Relaxed point defects in AgGaS2 (I-42d)

Each is one defect in a periodic cell, named by the atoms that it adds and removes. Nearby atoms may have rearranged, and its site needn't be the most stable one. Unless it was free, the lattice is the bulk crystal's, which may come from another functional.

One Ag vacancy (Ag15Ga16S32), relaxed in r2SCAN+rVV10:
63
Lattice="-11.4695 0 0 0 -11.4695 0 17.2043 17.2043 10.3179" pbc="T T T"
Ga -8.628 -8.632 0.026
Ag -5.735 -5.735 0
Ag 0 -5.735 0.021
Ga -2.842 -2.838 0.026
S -1.599 -1.323 1.146
S 1.599 1.323 1.146
S -7.389 -7.177 1.295
S -1.654 -7.175 1.307
S -4.08 -4.293 1.295
S 1.654 -4.294 1.307
S -7.37 -1.448 1.288
S -4.1 1.448 1.288
Ag -0.064 -2.791 2.48
Ga -2.844 -0.026 2.516
Ga 2.844 0.026 2.516
Ag 0.064 2.791 2.48
Ga -2.861 -5.727 2.586
Ga 2.861 -5.743 2.586
Ag -5.739 -2.874 2.598
Ag -5.73 2.874 2.598
S 1.437 -1.221 3.839
S -1.437 1.221 3.839
S -1.411 -4.493 3.854
S 4.296 -4.528 3.889
S -4.288 -1.208 3.86
S 4.288 1.208 3.86
S -4.296 4.528 3.889
S 1.411 4.493 3.854
Ga 0 0 5.122
Ag 2.856 -2.85 5.16
Ga 5.735 0 5.159
Ag -2.856 2.85 5.16
Ag 2.884 2.879 5.158
Ga 0 5.735 5.159
Ga 5.735 5.735 5.196
Ag 8.585 8.59 5.158
S 1.207 1.438 6.428
S 10.263 10.031 6.428
S 6.943 1.447 6.458
S 4.514 4.297 6.479
S 10.228 4.324 6.464
S 1.242 7.146 6.464
S 6.956 7.172 6.479
S 4.527 10.023 6.458
Ga 11.462 2.874 7.731
Ga 11.477 8.596 7.731
Ag 2.861 11.474 7.72
Ag 8.609 11.465 7.72
Ga 5.761 2.89 7.802
Ag 8.526 5.671 7.838
Ag 2.943 5.799 7.838
Ga 5.708 8.579 7.802
S 12.91 4.081 9.011
S 10.029 7.388 9.011
S 7.183 9.835 9.03
S 12.911 9.815 9.023
S 4.287 13.105 9.03
S 10.028 13.124 9.023
S 7.058 4.136 9.172
S 4.412 7.334 9.172
Ag 11.47 5.735 10.296
Ga 14.367 8.576 10.292
Ga 8.572 14.363 10.292
